Relaxed crystal structures

RbFe2O4 (P6322), relaxed in r2SCAN+U:
{"group": "P6_322", "cell": {"a": 5.543, "c": 9.081}, "sites": [["Rb", "2b", 0, 0, 0.25], ["Fe", "4f", "1/3", "2/3", 0.0518], ["O", "2c", "1/3", "2/3", 0.25], ["O", "6g", 0.3674, 0, 0]]}

RbFeO2 (I-42d), relaxed in HSE06:
{"group": "I-42d", "cell": {"a": 5.797, "c": 8.128}, "sites": [["Fe", "4a", 0, 0, 0], ["Rb", "4b", 0, 0, 0.5], ["O", "8d", 0.1003, 0.25, 0.125]]}
